Relaxed crystal structures

ScInS2 (P63/mmc), relaxed in HSE06:
{"group": "P6_3/mmc", "cell": {"a": 3.738, "c": 14.94}, "sites": [["Sc", "2a", 0, 0, 0], ["In", "2c", "1/3", "2/3", 0.25], ["S", "4f", "1/3", "2/3", 0.5958]]}

ScMgPtIn (F-43m), relaxed in HSE06:
{"group": "F-43m", "cell": {"a": 6.626}, "sites": [["Sc", "4a", 0, 0, 0], ["In", "4b", 0.5, 0.5, 0.5], ["Pt", "4c", 0.25, 0.25, 0.25], ["Mg", "4d", 0.75, 0.75, 0.75]]}

LiZrPtIn (F-43m), relaxed in HSE06:
{"group": "F-43m", "cell": {"a": 6.491}, "sites": [["Zr", "4a", 0, 0, 0], ["In", "4b", 0.5, 0.5, 0.5], ["Pt", "4c", 0.25, 0.25, 0.25], ["Li", "4d", 0.75, 0.75, 0.75]]}

LiZrPdIn (F-43m), relaxed in HSE06:
{"group": "F-43m", "cell": {"a": 6.497}, "sites": [["Zr", "4a", 0, 0, 0], ["In", "4b", 0.5, 0.5, 0.5], ["Pd", "4c", 0.25, 0.25, 0.25], ["Li", "4d", 0.75, 0.75, 0.75]]}

In7Sb3Te6 (F222), relaxed in HSE06:
{"group": "F222", "cell": {"a": 19.153, "b": 19.179, "c": 6.399}, "sites": [["In", "4a", 0, 0, 0], ["In", "8f", 0, 0.3352, 0], ["In", "16k", 0.3287, 0.3377, -0.0113], ["Sb", "4c", 0.25, 0.25, 0.25], ["Sb", "8j", 0.5844, 0.25, 0.25], ["Te", "8i", 0.25, 0.5719, 0.25], ["Te", "16k", 0.0905, 0.0747, 0.268]]}

In2Ga5Sb3Te6 (F222), relaxed in HSE06:
{"group": "F222", "cell": {"a": 18.199, "b": 18.516, "c": 6.219}, "sites": [["Ga", "4a", 0, 0, 0], ["In", "8f", 0, 0.3381, 0], ["Ga", "16k", 0.3272, 0.3346, -0.0117], ["Sb", "4c", 0.25, 0.25, 0.25], ["Sb", "8j", 0.5895, 0.25, 0.25], ["Te", "8i", 0.25, 0.5791, 0.25], ["Te", "16k", 0.0936, 0.0733, 0.2461]]}

In3Ga4Sb3Te6 (F222), relaxed in HSE06:
{"group": "F222", "cell": {"a": 18.236, "b": 18.952, "c": 6.233}, "sites": [["In", "4a", 0, 0, 0], ["In", "8f", 0, 0.336, 0], ["Ga", "16k", 0.3268, 0.3325, -0.011], ["Sb", "4c", 0.25, 0.25, 0.25], ["Sb", "8j", 0.5894, 0.25, 0.25], ["Te", "8i", 0.25, 0.583, 0.25], ["Te", "16k", 0.098, 0.0784, 0.2569]]}

InSnAsSe (R3m), relaxed in HSE06:
{"group": "R3m", "cell": {"a": 4.048, "c": 26.738}, "sites": [["In", "3a", 0, 0, 0], ["Sn", "3a", 0, 0, 0.1054], ["As", "3a", 0, 0, 0.8176], ["Se", "3a", 0, 0, 0.6202]]}

InGe3As3Se (F222), relaxed in HSE06:
{"group": "F222", "cell": {"a": 16.407, "b": 17.306, "c": 5.794}, "sites": [["Ge", "4a", 0, 0, 0], ["In", "8f", 0, 0.3504, 0], ["Ge", "16k", 0.3335, 0.3329, -0.0028], ["Ge", "4c", 0.25, 0.25, 0.25], ["As", "8j", 0.5829, 0.25, 0.25], ["Se", "8i", 0.25, 0.5891, 0.25], ["As", "16k", 0.1005, 0.0679, 0.2438]]}

In7As3Te6 (F222), relaxed in HSE06:
{"group": "F222", "cell": {"a": 18.454, "b": 18.964, "c": 6.177}, "sites": [["In", "4a", 0, 0, 0], ["In", "8f", 0, 0.329, 0], ["In", "16k", 0.3296, 0.3301, -0.0097], ["As", "4c", 0.25, 0.25, 0.25], ["As", "8j", 0.5832, 0.25, 0.25], ["Te", "8i", 0.25, 0.5765, 0.25], ["Te", "16k", 0.093, 0.0774, 0.275]]}

In7Sb3Te6 (C2), relaxed in HSE06:
{"group": "C2", "cell": {"a": 14.137, "b": 6.335, "c": 13.559, "beta": 108.52}, "sites": [["In", "2a", 0, 0, 0], ["In", "4c", 0.3332, 0.011, 0.1211], ["In", "4c", -0.0085, -0.0143, 0.3319], ["In", "4c", 0.3312, 0.0273, 0.4345], ["Sb", "2b", 0, 0.2602, 0.5], ["Sb", "4c", 0.3021, 0.2983, 0.2641], ["Te", "4c", 0.666, 0.2251, 0.0655], ["Te", "4c", 0.0125, 0.2657, 0.1711], ["Te", "4c", 0.6676, 0.236, 0.3784]]}

BiIn7Sb2Te6 (C2), relaxed in r2SCAN:
{"group": "C2", "cell": {"a": 14.222, "b": 6.363, "c": 13.628, "beta": 108.48}, "sites": [["In", "2a", 0, 0, 0], ["In", "4c", 0.3326, 0.0082, 0.1206], ["In", "4c", -0.0087, -0.0189, 0.3288], ["In", "4c", 0.3282, 0.0341, 0.4327], ["Bi", "2b", 0, 0.2613, 0.5], ["Sb", "4c", 0.3015, 0.2993, 0.2612], ["Te", "4c", 0.6654, 0.2244, 0.065], ["Te", "4c", 0.0123, 0.2656, 0.1704], ["Te", "4c", 0.6683, 0.2355, 0.3779]]}

BiIn7Sb2Te6 (C2), relaxed in HSE06:
{"group": "C2", "cell": {"a": 14.19, "b": 6.356, "c": 13.623, "beta": 108.53}, "sites": [["In", "2a", 0, 0, 0], ["In", "4c", 0.3328, 0.0089, 0.1207], ["In", "4c", -0.0089, -0.0181, 0.3289], ["In", "4c", 0.3282, 0.0345, 0.4327], ["Bi", "2b", 0, 0.2618, 0.5], ["Sb", "4c", 0.3013, 0.2993, 0.2613], ["Te", "4c", 0.6656, 0.2253, 0.0645], ["Te", "4c", 0.012, 0.2648, 0.1701], ["Te", "4c", 0.6682, 0.2369, 0.3786]]}

BiIn7Sb2Te6 (P1), relaxed in HSE06:
{"group": "P1", "cell": {"a": 7.776, "b": 6.344, "c": 13.639, "alpha": 89.92, "beta": 106.66, "gamma": 65.49}, "sites": [["In", "1a", 0, 0, 0], ["In", "1a", 0.6674, 0.6813, 0.1215], ["In", "1a", 0.3353, 0.3425, 0.8788], ["In", "1a", 0.9851, 0.9943, 0.3337], ["In", "1a", 0.018, 0.9785, 0.6691], ["In", "1a", 0.6658, 0.6967, 0.4385], ["In", "1a", 0.34, 0.3562, 0.5687], ["Sb", "1a", 0.0041, 0.2591, 0.5017], ["Bi", "1a", 0.5906, 0.0162, 0.2642], ["Sb", "1a", 0.3963, 0.5996, 0.7369], ["Te", "1a", 0.3352, 0.5592, 0.0636], ["Te", "1a", 0.6714, 0.8896, 0.9349], ["Te", "1a", 0.0247, 0.2508, 0.1706], ["Te", "1a", 0.9784, 0.2769, 0.8303], ["Te", "1a", 0.3402, 0.5673, 0.3837], ["Te", "1a", 0.6693, 0.9017, 0.6254]]}

BiIn7Sb2Te6 (P3m1), relaxed in HSE06:
{"group": "P3m1", "cell": {"a": 4.381, "c": 36.388}, "sites": [["Te", "1b", "1/3", "2/3", 0], ["In", "1a", 0, 0, 0.0368], ["In", "1a", 0, 0, 0.1137], ["Te", "1b", "1/3", "2/3", 0.1504], ["Te", "1a", 0, 0, 0.2585], ["In", "1b", "1/3", "2/3", 0.2953], ["In", "1b", "1/3", "2/3", 0.3722], ["Sb", "1c", "2/3", "1/3", 0.4037], ["In", "1c", "2/3", "1/3", 0.4796], ["Te", "1a", 0, 0, 0.516], ["Te", "1b", "1/3", "2/3", 0.6255], ["In", "1a", 0, 0, 0.6622], ["In", "1a", 0, 0, 0.7392], ["Te", "1b", "1/3", "2/3", 0.7761], ["Bi", "1c", "2/3", "1/3", 0.8644], ["Sb", "1a", 0, 0, 0.9077]]}
